Relaxed structures from a DFT study of a Si dangling bond (backed by three C) near the interface of SiO2 on 4H-SiC(11-20)

They can include metastable forms and reference structures, such as a clean host or a free molecule. Learned potentials proposed many of the starting structures, and made any amorphous part.

A periodic cell (C80H3O57Si106, charge -1), relaxed in r2SCAN:
246
Lattice="10.6618 0 0 0 10.0772 0 0.455 0.5969 26.1351" pbc="T T T"
C 8.105 2.118 0.517
Si 2.806 0.158 0.617
C 2.825 2.081 0.58
C 6.42 9.524 0.611
Si 8.121 0.215 0.71
Si 4.573 5.192 0.715
C 4.553 7.081 0.654
C 10.051 7.226 0.735
Si 6.345 7.628 0.659
Si 1.02 2.637 0.764
Si 6.331 2.729 0.764
C 0.934 4.534 0.773
C 6.339 4.601 0.809
Si 9.922 5.356 0.781
C 1.087 9.517 0.751
Si 1.176 7.673 0.885
Si 9.022 2.733 2.135
Si 0.128 0.175 2.222
Si 5.45 0.154 2.16
Si 3.698 2.672 2.182
C 3.686 4.556 2.234
C 7.271 7.112 2.216
Si 3.721 7.716 2.248
Si 9.048 7.775 2.232
C 3.676 9.62 2.189
C 9.015 9.663 2.224
C 5.463 2.043 2.251
C 0.121 2.06 2.256
C 9.028 4.625 2.263
Si 1.912 5.166 2.286
Si 7.25 5.228 2.305
C 1.984 7.037 2.367
Si 2.803 0.171 3.747
C 2.795 2.064 3.732
C 8.135 2.092 3.715
C 6.358 9.62 3.719
Si 8.13 0.199 3.758
Si 1.013 2.684 3.793
Si 6.352 2.686 3.781
C 1.018 4.566 3.813
C 6.351 4.577 3.807
Si 4.579 5.203 3.781
Si 9.911 5.217 3.806
C 4.613 7.104 3.77
C 9.916 7.119 3.779
Si 1.038 7.723 3.823
Si 6.381 7.736 3.764
C 1.029 9.613 3.759
Si 0.135 0.172 5.311
Si 5.466 0.171 5.287
C 0.13 2.063 5.32
C 5.465 2.064 5.309
Si 3.686 2.687 5.291
Si 9.018 2.697 5.294
C 3.689 4.578 5.312
C 9.02 4.585 5.327
Si 1.914 5.207 5.341
Si 7.243 5.212 5.337
C 1.923 7.103 5.344
C 7.254 7.109 5.306
Si 3.701 7.728 5.31
Si 9.025 7.738 5.318
C 3.69 9.617 5.287
C 9.015 9.629 5.296
Si 2.801 0.173 6.84
Si 8.129 0.177 6.844
C 2.797 2.067 6.824
C 8.128 2.071 6.833
C 4.586 7.105 6.839
Si 6.36 7.732 6.847
C 1.022 9.62 6.847
C 6.353 9.62 6.828
Si 1.019 2.69 6.866
Si 6.349 2.69 6.858
C 1.024 4.579 6.869
C 6.354 4.58 6.863
Si 4.579 5.21 6.859
Si 9.911 5.214 6.866
C 9.915 7.111 6.851
Si 1.03 7.732 6.874
C 5.46 2.068 8.387
C 10.79 2.07 8.402
Si 3.681 2.689 8.378
Si 9.014 2.694 8.391
C 3.691 4.579 8.388
C 9.021 4.583 8.392
Si 1.916 5.21 8.412
Si 7.245 5.212 8.404
C 1.919 7.108 8.399
C 7.25 7.108 8.378
Si 3.696 7.73 8.383
Si 9.025 7.734 8.394
C 3.685 9.618 8.375
C 9.015 9.623 8.379
Si 5.461 10.25 8.383
Si 10.793 10.254 8.398
C 2.791 2.066 9.894
C 8.119 2.07 9.922
Si 6.341 2.69 9.946
C 1.028 4.582 9.945
C 6.358 4.58 9.935
Si 4.581 5.207 9.938
Si 9.916 5.212 9.933
C 4.59 7.102 9.9
C 9.922 7.109 9.922
Si 1.033 7.736 9.942
Si 6.364 7.732 9.922
C 1.014 9.627 9.933
C 6.346 9.621 9.918
Si 2.793 10.254 9.928
Si 8.123 10.252 9.926
Si 1.018 2.692 9.96
C 7.278 7.107 11.443
Si 3.705 7.723 11.439
C 5.446 2.071 11.475
C 10.772 2.087 11.512
Si 3.667 2.683 11.457
Si 9.003 2.694 11.472
C 3.695 4.569 11.463
C 9.031 4.583 11.46
Si 1.931 5.211 11.492
Si 7.25 5.207 11.479
C 1.928 7.109 11.464
Si 9.048 7.74 11.468
C 3.675 9.61 11.46
C 9.007 9.626 11.457
Si 5.438 10.259 11.467
Si 10.785 10.268 11.487
C 2.741 2.039 12.899
C 4.649 7.046 12.898
C 8.078 2.054 12.995
C 6.37 4.572 13.027
Si 4.582 5.155 13.03
Si 9.95 5.231 12.981
C 9.951 7.116 13.007
Si 1.072 7.749 13.022
Si 6.377 7.749 12.957
C 0.998 9.624 13.018
C 6.306 9.635 12.993
Si 8.08 10.237 12.996
Si 2.765 10.259 13.01
Si 1.042 2.72 13.08
Si 6.301 2.683 13.06
C 1.078 4.623 13.058
Si 8.968 2.732 14.447
Si 3.853 7.682 14.403
C 9.028 4.614 14.487
Si 7.271 5.304 14.509
C 2.067 7.206 14.535
C 7.261 7.167 14.5
Si 9.018 7.709 14.532
C 3.718 9.524 14.495
C 8.992 9.565 14.473
Si 10.705 10.227 14.524
C 5.345 2.04 14.571
C 10.716 2.043 14.595
Si 3.433 2.481 14.628
C 3.723 4.527 14.591
Si 2.007 5.318 14.614
Si 5.439 10.242 14.594
H 8.493 9.941 15.375
O 4.755 7.267 15.742
O 5.562 2.724 15.85
O 0.955 5.064 15.836
O 3.073 9.443 15.838
O 6.199 9.466 15.844
O 6.41 5.049 15.873
Si 10.012 5.316 15.918
O 9.693 6.928 15.861
O 0.56 9.461 15.876
O 8.438 2.342 15.972
O 0.324 2.434 16.011
Si 4.969 4.274 15.965
Si 6.289 7.82 15.968
Si 1.783 8.401 15.961
Si 9.671 2.812 16.943
O 9.591 4.433 17.23
O 4.359 4.606 17.426
O 6.935 7.491 17.435
O 1.648 7.596 17.354
O 9.656 2.074 18.352
Si 1.73 7.779 18.945
Si 7.161 8.129 18.911
Si 4.559 4.258 18.971
O 8.607 8.88 18.979
O 3.314 8 19.229
O 5.855 9.065 19.156
O 4.054 2.773 19.285
O 6.121 4.331 19.372
O 0.639 8.912 19.366
O 3.665 10.4 19.634
O 1.392 6.463 19.841
Si 9.307 2.111 19.918
O 3.729 5.268 19.904
Si 4.4 9.01 19.853
Si 9.84 9.209 20
Si 3.305 1.738 20.234
O 1.72 2.024 20.237
O 7.756 2.44 20.184
O 7.197 7.093 20.152
O 9.696 0.661 20.474
O 10.16 3.204 20.746
Si 6.873 3.698 20.655
Si 2.46 5.693 20.795
Si 0.987 2.984 21.309
O 7.748 4.865 21.333
O 1.724 4.412 21.435
O 9.727 8.398 21.388
O 4.603 8.642 21.417
Si 7.179 6.349 21.585
O 3.721 1.779 21.797
O 5.808 3.259 21.77
O 3.024 6.606 22.018
O 5.662 6.348 22.166
Si 4.414 7.36 22.381
Si 5 2.207 22.664
O 8.111 6.998 22.739
O 1.015 2.29 22.787
Si 8.99 8.35 22.815
O 5.904 0.923 22.98
O 7.995 9.578 23.13
Si 7.195 0.663 23.917
O 8.081 2.026 23.925
O 4.414 7.884 23.908
O 4.532 2.89 24.041
O 10.046 3.772 24.046
O 10.135 8.277 23.965
Si 0.862 3.128 24.159
O 2.227 4.019 24.338
O 7.596 4.562 24.431
Si 8.648 3.303 24.743
Si 3.64 3.664 25.122
Si 3.966 8.349 25.376
Si 10.305 8.979 25.404
O 6.478 10.472 25.376
O 4.321 5.094 25.527
Si 7.77 5.796 25.501
O 7.451 7.42 25.461
O 0.972 9.954 25.522
O 3.874 9.989 25.476
O 9.153 10.116 25.523
O 0.762 2.45 25.632
H 6.018 2.887 25.734
O 9.381 5.654 25.676
O 2.476 7.743 25.7
H 1.915 5.528 26.038

A periodic cell (C80H3O57Si106, net moment 1 μB), relaxed in r2SCAN:
246
Lattice="10.6618 0 0 0 10.0772 0 0.455 0.5969 26.1351" pbc="T T T"
C 8.103 2.117 0.517
Si 2.803 0.159 0.615
C 2.824 2.081 0.58
C 6.418 9.522 0.61
Si 8.118 0.215 0.707
Si 4.571 5.192 0.714
C 4.551 7.081 0.655
C 10.049 7.225 0.735
Si 6.342 7.627 0.656
Si 1.02 2.637 0.763
Si 6.329 2.728 0.763
C 0.932 4.534 0.772
C 6.336 4.599 0.809
Si 9.92 5.356 0.778
C 1.085 9.517 0.75
Si 1.174 7.673 0.882
Si 9.02 2.733 2.131
Si 0.125 0.175 2.219
Si 5.447 0.153 2.156
Si 3.697 2.672 2.18
C 3.684 4.556 2.235
C 7.269 7.111 2.216
Si 3.718 7.716 2.246
Si 9.045 7.774 2.228
C 3.673 9.62 2.19
C 9.013 9.662 2.223
C 5.461 2.042 2.252
C 0.119 2.059 2.257
C 9.026 4.624 2.262
Si 1.91 5.166 2.283
Si 7.248 5.227 2.302
C 1.981 7.036 2.367
Si 2.8 0.17 3.743
C 2.793 2.063 3.735
C 8.133 2.091 3.716
C 6.356 9.619 3.72
Si 8.127 0.198 3.754
Si 1.011 2.683 3.79
Si 6.35 2.685 3.778
C 1.016 4.565 3.813
C 6.348 4.575 3.808
Si 4.576 5.202 3.778
Si 9.909 5.216 3.801
C 4.61 7.102 3.771
C 9.914 7.118 3.779
Si 1.035 7.722 3.819
Si 6.378 7.735 3.76
C 1.026 9.612 3.759
Si 0.132 0.171 5.305
Si 5.463 0.17 5.281
C 0.128 2.062 5.322
C 5.463 2.063 5.311
Si 3.684 2.686 5.288
Si 9.016 2.696 5.288
C 3.687 4.576 5.314
C 9.018 4.583 5.327
Si 1.912 5.206 5.335
Si 7.241 5.211 5.332
C 1.921 7.101 5.345
C 7.252 7.107 5.306
Si 3.698 7.727 5.305
Si 9.023 7.737 5.313
C 3.688 9.616 5.288
C 9.012 9.628 5.296
Si 2.798 0.17 6.834
Si 8.127 0.175 6.838
C 2.795 2.064 6.83
C 8.126 2.069 6.835
C 4.583 7.103 6.84
Si 6.358 7.73 6.841
C 1.019 9.618 6.848
C 6.35 9.618 6.829
Si 1.017 2.689 6.86
Si 6.348 2.689 6.852
C 1.022 4.577 6.87
C 6.352 4.578 6.864
Si 4.577 5.208 6.852
Si 9.909 5.212 6.86
C 9.912 7.109 6.852
Si 1.028 7.73 6.867
C 5.458 2.066 8.392
C 10.787 2.068 8.404
Si 3.68 2.687 8.373
Si 9.012 2.692 8.384
C 3.689 4.576 8.39
C 9.02 4.581 8.393
Si 1.913 5.209 8.405
Si 7.244 5.21 8.396
C 1.917 7.105 8.399
C 7.248 7.106 8.38
Si 3.694 7.727 8.375
Si 9.023 7.732 8.387
C 3.683 9.615 8.374
C 9.012 9.621 8.38
Si 5.46 10.248 8.376
Si 10.79 10.251 8.39
C 2.787 2.061 9.902
C 8.118 2.068 9.925
Si 6.343 2.689 9.939
C 1.027 4.579 9.946
C 6.358 4.578 9.937
Si 4.582 5.206 9.928
Si 9.914 5.211 9.926
C 4.589 7.099 9.901
C 9.919 7.107 9.923
Si 1.03 7.732 9.934
Si 6.364 7.729 9.916
C 1.011 9.624 9.933
C 6.344 9.619 9.918
Si 2.79 10.245 9.916
Si 8.122 10.249 9.919
Si 1.012 2.692 9.951
Si 3.669 2.683 11.434
C 7.277 7.106 11.446
Si 3.701 7.715 11.431
C 5.443 2.068 11.485
C 10.77 2.083 11.513
Si 9 2.693 11.466
C 3.693 4.564 11.466
C 9.031 4.581 11.461
Si 1.926 5.212 11.483
Si 7.253 5.209 11.469
C 1.926 7.106 11.464
Si 9.048 7.737 11.463
C 3.676 9.605 11.454
C 9.005 9.624 11.457
Si 5.441 10.253 11.458
Si 10.78 10.261 11.478
C 2.728 2.031 12.909
C 4.646 7.041 12.903
C 8.082 2.05 13.001
Si 6.325 2.689 13.047
C 6.373 4.572 13.027
Si 4.595 5.163 13.009
Si 9.945 5.233 12.979
C 9.949 7.116 13.01
Si 1.069 7.746 13.017
Si 6.381 7.742 12.958
C 0.996 9.622 13.015
C 6.303 9.632 12.992
Si 2.764 10.23 12.991
Si 8.081 10.23 12.992
Si 1.013 2.726 13.068
C 1.078 4.624 13.058
Si 3.559 2.604 14.43
Si 3.853 7.682 14.404
Si 8.972 2.732 14.451
C 9.031 4.613 14.488
Si 7.28 5.302 14.507
C 2.07 7.212 14.54
C 7.256 7.162 14.507
Si 9.016 7.705 14.536
C 3.718 9.524 14.481
C 8.984 9.561 14.473
Si 10.694 10.22 14.52
C 5.347 2.039 14.582
C 10.719 2.039 14.591
C 3.72 4.508 14.603
Si 1.985 5.332 14.611
Si 5.444 10.221 14.586
H 8.492 9.939 15.377
O 4.751 7.266 15.744
O 0.954 5.063 15.839
O 3.046 9.502 15.803
O 6.194 9.467 15.843
O 5.478 2.693 15.894
O 6.426 5.011 15.87
Si 10.008 5.316 15.927
O 9.693 6.926 15.864
O 0.548 9.466 15.875
O 8.456 2.336 15.975
O 0.347 2.432 15.999
Si 4.982 4.281 16.004
Si 6.289 7.819 15.98
Si 1.78 8.416 15.967
Si 9.691 2.801 16.951
O 9.6 4.422 17.23
O 4.348 4.619 17.439
O 6.935 7.482 17.436
O 1.663 7.61 17.352
O 9.69 2.058 18.35
Si 7.165 8.119 18.922
Si 4.553 4.272 18.996
Si 1.736 7.788 18.953
O 8.613 8.864 18.974
O 5.861 9.06 19.149
O 3.317 8.022 19.221
O 4.007 2.8 19.285
O 6.121 4.317 19.358
O 0.637 8.914 19.36
O 3.702 10.42 19.627
O 1.401 6.465 19.836
Si 9.316 2.104 19.919
O 3.748 5.306 19.915
Si 4.411 9.017 19.858
Si 9.838 9.2 20.005
Si 3.3 1.739 20.245
O 1.71 1.996 20.246
O 7.763 2.442 20.151
O 7.192 7.079 20.153
O 9.688 0.652 20.474
Si 6.877 3.689 20.646
O 10.164 3.2 20.743
Si 2.463 5.699 20.804
Si 0.99 2.975 21.312
O 7.745 4.857 21.329
O 1.74 4.4 21.415
O 9.726 8.386 21.388
O 4.607 8.639 21.417
Si 7.176 6.34 21.593
O 5.807 3.24 21.748
O 3.715 1.782 21.803
O 3.016 6.613 22.028
O 5.656 6.342 22.167
Si 4.414 7.359 22.387
Si 5.001 2.204 22.666
O 8.109 6.992 22.741
O 1.014 2.289 22.79
Si 8.989 8.344 22.818
O 5.902 0.918 22.981
O 7.994 9.573 23.127
Si 7.194 0.658 23.917
O 8.078 2.024 23.923
O 4.418 7.887 23.911
O 4.54 2.9 24.037
O 10.043 3.771 24.045
O 10.134 8.273 23.965
Si 0.859 3.127 24.162
O 2.225 4.017 24.337
O 7.592 4.56 24.43
Si 8.645 3.302 24.741
Si 3.64 3.666 25.119
Si 3.965 8.35 25.377
Si 10.303 8.978 25.402
O 6.476 10.469 25.376
O 4.317 5.096 25.528
Si 7.768 5.795 25.499
O 7.449 7.419 25.461
O 0.97 9.953 25.522
O 3.873 9.99 25.476
O 9.151 10.114 25.521
O 0.759 2.449 25.635
H 6.014 2.883 25.735
O 9.378 5.652 25.675
O 2.475 7.743 25.7
H 1.914 5.528 26.038

A periodic cell (C80H3O57Si106, charge +1), relaxed in r2SCAN:
246
Lattice="10.6618 0 0 0 10.0772 0 0.455 0.5969 26.1351" pbc="T T T"
C 8.103 2.119 0.518
Si 2.804 0.163 0.615
C 2.826 2.084 0.581
C 6.418 9.525 0.611
Si 8.119 0.217 0.706
Si 4.572 5.196 0.714
C 4.552 7.084 0.659
C 10.05 7.227 0.737
Si 6.343 7.63 0.656
Si 1.022 2.64 0.765
Si 6.33 2.73 0.762
C 0.933 4.536 0.775
C 6.336 4.601 0.81
Si 9.921 5.358 0.777
C 1.086 9.52 0.752
Si 1.175 7.675 0.882
Si 9.021 2.735 2.128
Si 0.125 0.178 2.217
Si 5.447 0.156 2.155
Si 3.698 2.675 2.179
C 3.684 4.558 2.237
C 7.269 7.113 2.219
Si 3.718 7.719 2.245
Si 9.046 7.777 2.227
C 3.674 9.623 2.193
C 9.014 9.664 2.225
C 5.462 2.044 2.255
C 0.12 2.062 2.26
C 9.027 4.626 2.264
Si 1.911 5.169 2.282
Si 7.249 5.229 2.3
C 1.982 7.039 2.369
Si 2.8 0.173 3.741
C 2.794 2.065 3.739
C 8.134 2.094 3.719
C 6.356 9.621 3.723
Si 8.127 0.201 3.751
Si 1.012 2.686 3.788
Si 6.351 2.688 3.776
C 1.016 4.567 3.816
C 6.349 4.578 3.81
Si 4.577 5.205 3.775
Si 9.91 5.218 3.799
C 4.611 7.104 3.774
C 9.914 7.12 3.782
Si 1.035 7.725 3.817
Si 6.378 7.737 3.758
C 1.027 9.615 3.762
Si 0.132 0.173 5.302
Si 5.464 0.171 5.278
C 0.128 2.064 5.325
C 5.463 2.065 5.315
Si 3.685 2.688 5.285
Si 9.017 2.698 5.285
C 3.687 4.578 5.317
C 9.018 4.585 5.33
Si 1.912 5.208 5.332
Si 7.242 5.213 5.328
C 1.921 7.104 5.348
C 7.252 7.11 5.31
Si 3.698 7.729 5.302
Si 9.023 7.739 5.31
C 3.688 9.618 5.291
C 9.013 9.63 5.299
Si 2.797 0.17 6.829
Si 8.127 0.177 6.834
C 2.794 2.066 6.836
C 8.126 2.071 6.839
Si 6.35 2.691 6.847
Si 4.579 5.21 6.847
C 4.584 7.105 6.844
Si 6.359 7.732 6.837
C 6.351 9.62 6.832
Si 1.016 2.691 6.857
C 1.022 4.579 6.873
C 6.353 4.58 6.867
Si 9.909 5.215 6.856
C 9.913 7.111 6.855
Si 1.027 7.732 6.863
C 1.02 9.62 6.851
C 5.458 2.067 8.397
C 10.787 2.069 8.408
Si 3.682 2.69 8.366
Si 9.012 2.695 8.38
C 3.688 4.577 8.393
C 9.021 4.582 8.396
Si 1.913 5.212 8.399
Si 7.247 5.214 8.39
C 1.917 7.107 8.403
C 7.249 7.108 8.383
Si 3.693 7.728 8.37
Si 9.024 7.734 8.384
C 3.684 9.617 8.377
C 9.013 9.623 8.383
Si 5.461 10.248 8.371
Si 10.789 10.252 8.385
C 2.78 2.057 9.909
C 8.12 2.069 9.932
Si 1.004 2.695 9.946
Si 6.348 2.692 9.928
C 1.028 4.581 9.949
C 6.36 4.58 9.94
Si 4.586 5.21 9.916
Si 9.914 5.214 9.922
C 4.59 7.101 9.905
C 9.919 7.108 9.927
Si 1.028 7.733 9.929
Si 6.366 7.731 9.912
C 1.01 9.625 9.936
C 6.346 9.621 9.921
Si 2.788 10.237 9.909
Si 8.124 10.249 9.916
Si 3.678 2.689 11.398
Si 3.699 7.714 11.425
C 5.442 2.067 11.489
C 10.771 2.084 11.52
Si 9 2.697 11.464
C 3.693 4.564 11.47
C 9.034 4.583 11.466
Si 1.92 5.218 11.478
Si 7.261 5.215 11.462
C 1.926 7.108 11.469
C 7.277 7.109 11.451
Si 9.051 7.739 11.463
C 3.678 9.605 11.454
C 9.006 9.626 11.462
Si 5.445 10.246 11.452
Si 10.781 10.259 11.476
C 2.71 2.019 12.935
C 4.646 7.045 12.911
C 8.085 2.047 13.014
Si 6.35 2.695 13.024
C 6.378 4.573 13.031
Si 4.618 5.186 12.979
Si 9.94 5.239 12.982
C 9.95 7.119 13.017
Si 1.069 7.748 13.018
Si 6.39 7.741 12.964
C 0.998 9.625 13.019
C 6.304 9.634 12.995
Si 2.769 10.201 12.987
Si 8.087 10.225 12.994
Si 0.984 2.739 13.07
C 1.08 4.628 13.061
Si 3.713 2.739 14.177
Si 3.854 7.678 14.415
Si 8.974 2.736 14.466
C 9.033 4.614 14.495
Si 7.288 5.305 14.514
C 2.073 7.217 14.548
C 7.255 7.162 14.517
Si 9.017 7.705 14.546
C 3.72 9.519 14.477
C 8.982 9.56 14.478
Si 10.691 10.219 14.524
C 5.329 2.034 14.62
C 10.72 2.039 14.594
C 3.714 4.499 14.634
Si 1.959 5.348 14.611
Si 5.446 10.197 14.583
H 8.495 9.941 15.385
O 0.953 5.063 15.845
O 4.751 7.263 15.751
O 3.032 9.538 15.783
O 6.191 9.467 15.847
O 5.462 2.675 15.919
O 6.434 4.993 15.873
Si 10.004 5.317 15.943
O 9.694 6.927 15.871
O 0.544 9.472 15.881
O 8.472 2.332 15.988
O 0.367 2.435 15.992
Si 4.999 4.274 16.048
Si 6.292 7.817 15.998
Si 1.779 8.428 15.982
Si 9.712 2.794 16.967
O 9.607 4.415 17.237
O 6.941 7.476 17.441
O 1.672 7.618 17.358
O 4.338 4.62 17.452
O 9.725 2.045 18.356
Si 7.169 8.114 18.937
Si 4.544 4.284 19.025
Si 1.735 7.797 18.968
O 8.614 8.86 18.973
O 5.862 9.052 19.143
O 3.313 8.044 19.221
O 3.972 2.822 19.295
O 6.117 4.315 19.353
O 0.631 8.921 19.356
O 3.732 10.438 19.624
O 1.402 6.472 19.843
Si 9.324 2.102 19.926
O 3.754 5.34 19.92
Si 4.417 9.024 19.867
Si 9.834 9.197 20.014
O 7.77 2.451 20.121
O 7.194 7.072 20.16
Si 3.295 1.74 20.26
O 1.702 1.974 20.257
O 9.676 0.648 20.483
Si 6.881 3.686 20.642
O 10.168 3.2 20.746
Si 2.461 5.707 20.817
Si 0.992 2.969 21.32
O 7.743 4.852 21.331
O 1.753 4.39 21.404
O 9.724 8.377 21.39
O 4.61 8.639 21.42
Si 7.175 6.334 21.604
O 5.807 3.226 21.732
O 3.71 1.784 21.815
O 3.011 6.62 22.04
O 5.653 6.338 22.17
Si 4.415 7.361 22.395
Si 5.003 2.203 22.671
O 8.109 6.987 22.748
O 1.014 2.288 22.796
Si 8.988 8.34 22.824
O 5.901 0.916 22.984
O 7.993 9.57 23.128
Si 7.195 0.657 23.919
O 8.078 2.023 23.923
O 4.425 7.891 23.916
O 4.549 2.912 24.036
O 10.043 3.772 24.046
O 10.137 8.273 23.968
Si 0.859 3.129 24.168
O 2.226 4.017 24.34
O 7.591 4.561 24.431
Si 8.644 3.303 24.739
Si 3.643 3.671 25.119
Si 3.966 8.354 25.38
Si 10.305 8.981 25.403
O 6.477 10.471 25.378
O 4.316 5.101 25.53
Si 7.768 5.796 25.498
O 7.45 7.421 25.463
O 0.972 9.956 25.525
O 3.875 9.993 25.479
O 9.151 10.116 25.522
O 0.758 2.451 25.64
H 6.013 2.881 25.738
O 9.378 5.653 25.677
O 2.478 7.745 25.703
H 1.916 5.53 26.039

A periodic cell (C80H3O57Si106, charge +1), relaxed in r2SCAN:
246
Lattice="10.6618 0 0 0 10.0772 0 0.455 0.5969 26.1351" pbc="T T T"
C 8.106 2.12 0.518
Si 2.806 0.165 0.617
C 2.83 2.086 0.582
C 6.42 9.527 0.611
Si 8.122 0.218 0.706
Si 4.574 5.197 0.715
C 4.555 7.086 0.658
C 10.052 7.228 0.735
Si 6.346 7.631 0.656
Si 1.025 2.642 0.767
Si 6.333 2.731 0.764
C 0.937 4.538 0.774
C 6.339 4.603 0.81
Si 9.924 5.359 0.776
C 1.088 9.521 0.751
Si 1.177 7.676 0.882
Si 9.025 2.736 2.129
Si 0.129 0.179 2.219
Si 5.451 0.157 2.157
Si 3.702 2.676 2.182
C 3.688 4.56 2.238
C 7.273 7.115 2.218
Si 3.722 7.721 2.246
Si 9.049 7.778 2.227
C 3.677 9.624 2.194
C 9.017 9.665 2.225
C 5.466 2.045 2.257
C 0.124 2.063 2.262
C 9.03 4.627 2.263
Si 1.915 5.17 2.282
Si 7.252 5.231 2.3
C 1.985 7.041 2.369
Si 2.805 0.174 3.745
C 2.799 2.066 3.743
C 8.139 2.095 3.719
C 6.361 9.623 3.724
Si 8.132 0.202 3.753
Si 1.017 2.687 3.791
Si 6.356 2.689 3.778
C 1.021 4.568 3.816
C 6.353 4.579 3.81
Si 4.582 5.206 3.776
Si 9.914 5.22 3.798
C 4.615 7.106 3.775
C 9.918 7.121 3.781
Si 1.039 7.726 3.818
Si 6.383 7.739 3.759
C 1.031 9.616 3.763
Si 0.139 0.174 5.304
Si 5.47 0.173 5.281
C 0.135 2.065 5.328
C 5.47 2.066 5.318
Si 3.691 2.689 5.292
Si 9.023 2.699 5.286
C 3.692 4.579 5.317
C 9.024 4.586 5.329
Si 1.918 5.209 5.332
Si 7.248 5.214 5.327
C 1.926 7.105 5.347
C 7.257 7.111 5.31
Si 3.704 7.73 5.304
Si 9.028 7.74 5.31
C 3.693 9.619 5.295
C 9.019 9.631 5.299
Si 2.804 0.172 6.836
Si 8.134 0.178 6.836
C 2.803 2.067 6.847
C 8.134 2.072 6.84
Si 4.585 5.211 6.847
C 4.59 7.106 6.845
Si 6.365 7.733 6.839
C 6.357 9.621 6.834
Si 1.025 2.692 6.861
Si 6.357 2.692 6.851
C 1.029 4.58 6.871
C 6.359 4.581 6.865
Si 9.916 5.215 6.854
C 9.919 7.111 6.854
Si 1.034 7.732 6.864
C 1.027 9.621 6.852
C 5.468 2.067 8.402
C 10.8 2.07 8.414
Si 3.693 2.691 8.383
Si 9.023 2.695 8.38
C 3.695 4.577 8.393
C 9.028 4.583 8.393
Si 1.92 5.212 8.397
Si 7.253 5.214 8.386
C 1.925 7.108 8.402
C 7.255 7.109 8.384
Si 3.7 7.73 8.373
Si 9.031 7.734 8.383
C 3.691 9.619 8.385
C 9.021 9.623 8.383
Si 5.468 10.249 8.375
Si 10.799 10.253 8.388
C 2.798 2.06 9.94
C 8.134 2.068 9.931
Si 6.36 2.692 9.933
C 1.036 4.581 9.944
C 6.365 4.58 9.932
Si 4.59 5.208 9.915
Si 9.923 5.214 9.917
C 4.595 7.103 9.907
C 9.928 7.108 9.926
Si 1.036 7.733 9.929
Si 6.372 7.732 9.913
C 1.021 9.625 9.938
C 6.354 9.622 9.924
Si 2.797 10.242 9.922
Si 8.134 10.249 9.917
Si 1.022 2.696 9.953
Si 7.271 5.216 11.446
C 7.288 7.108 11.45
Si 3.705 7.724 11.426
C 5.465 2.068 11.503
C 10.799 2.083 11.525
Si 3.692 2.685 11.451
Si 9.028 2.693 11.458
C 3.697 4.563 11.465
C 9.041 4.58 11.456
Si 1.925 5.216 11.471
C 1.931 7.108 11.469
Si 9.059 7.738 11.461
C 3.683 9.615 11.472
C 9.018 9.624 11.46
Si 5.456 10.247 11.459
Si 10.794 10.259 11.477
C 4.654 7.056 12.902
C 2.73 2.023 13.03
C 8.122 2.045 12.996
Si 6.404 2.717 13.014
C 1.07 4.623 13.046
C 6.385 4.584 13.001
Si 4.616 5.203 12.96
Si 9.938 5.232 12.973
C 9.948 7.112 13.018
Si 1.068 7.748 13.015
Si 6.397 7.724 12.966
C 1.002 9.622 13.023
C 6.323 9.616 12.992
Si 2.774 10.206 13.019
Si 8.1 10.221 12.991
Si 1.002 2.73 13.091
Si 3.778 2.729 14.292
Si 3.856 7.663 14.413
C 5.424 1.98 14.468
Si 8.983 2.722 14.465
C 3.7 4.566 14.548
C 9.035 4.6 14.492
Si 7.278 5.252 14.507
C 7.246 7.115 14.542
C 2.069 7.217 14.543
C 3.728 9.504 14.507
C 8.98 9.542 14.482
Si 10.691 10.207 14.526
C 10.718 2.027 14.603
Si 1.946 5.353 14.572
Si 9.013 7.684 14.551
Si 5.46 10.175 14.565
H 8.492 9.929 15.385
O 4.758 7.211 15.748
O 4.814 2.596 15.81
O 6.405 4.72 15.806
O 0.961 5.045 15.822
O 6.191 9.448 15.845
O 3.054 9.493 15.823
Si 10.013 5.302 15.934
O 9.703 6.912 15.872
O 0.556 9.469 15.882
O 8.465 2.326 15.989
O 0.367 2.416 16.004
Si 4.853 4.351 15.999
Si 6.289 7.803 16.001
Si 1.777 8.41 15.988
Si 9.71 2.783 16.968
O 9.616 4.406 17.234
O 4.281 4.665 17.442
O 6.926 7.439 17.444
O 1.647 7.595 17.36
O 9.721 2.038 18.359
Si 7.152 8.1 18.934
Si 4.511 4.308 19.016
Si 1.707 7.801 18.967
O 8.592 8.853 18.966
O 5.842 9.035 19.123
O 3.279 8.075 19.218
O 3.913 2.856 19.279
O 6.088 4.314 19.326
O 0.601 8.926 19.346
O 3.765 10.467 19.617
Si 9.309 2.101 19.924
O 3.746 5.375 19.919
O 1.383 6.483 19.856
Si 4.404 9.031 19.86
Si 9.807 9.196 20.01
O 7.754 2.465 20.093
O 7.176 7.072 20.165
Si 3.281 1.751 20.255
O 1.683 1.952 20.263
O 9.639 0.644 20.485
Si 6.86 3.692 20.619
O 10.155 3.192 20.752
Si 2.446 5.714 20.822
Si 0.982 2.96 21.32
O 7.723 4.854 21.314
O 1.752 4.38 21.386
O 9.704 8.374 21.386
O 4.596 8.635 21.41
Si 7.16 6.334 21.608
O 5.79 3.228 21.709
O 3.699 1.799 21.81
O 2.996 6.62 22.05
O 5.639 6.337 22.173
Si 4.403 7.363 22.396
Si 4.996 2.211 22.664
O 8.1 6.983 22.75
O 1.011 2.289 22.799
Si 8.977 8.339 22.825
O 5.897 0.926 22.978
O 7.982 9.569 23.128
Si 7.189 0.661 23.917
O 8.076 2.025 23.921
O 4.422 7.901 23.912
O 4.552 2.923 24.03
O 10.043 3.772 24.047
O 10.131 8.276 23.964
Si 0.859 3.13 24.171
O 2.227 4.017 24.338
O 7.593 4.562 24.43
Si 8.644 3.303 24.74
Si 3.645 3.674 25.119
Si 3.968 8.357 25.381
Si 10.306 8.982 25.401
O 6.475 10.474 25.378
O 4.318 5.104 25.53
Si 7.771 5.797 25.499
O 7.452 7.422 25.463
O 0.973 9.957 25.524
O 3.877 9.996 25.48
O 9.153 10.118 25.521
O 0.76 2.453 25.643
H 6.015 2.884 25.74
O 9.38 5.654 25.676
O 2.48 7.746 25.702
H 1.919 5.532 26.04
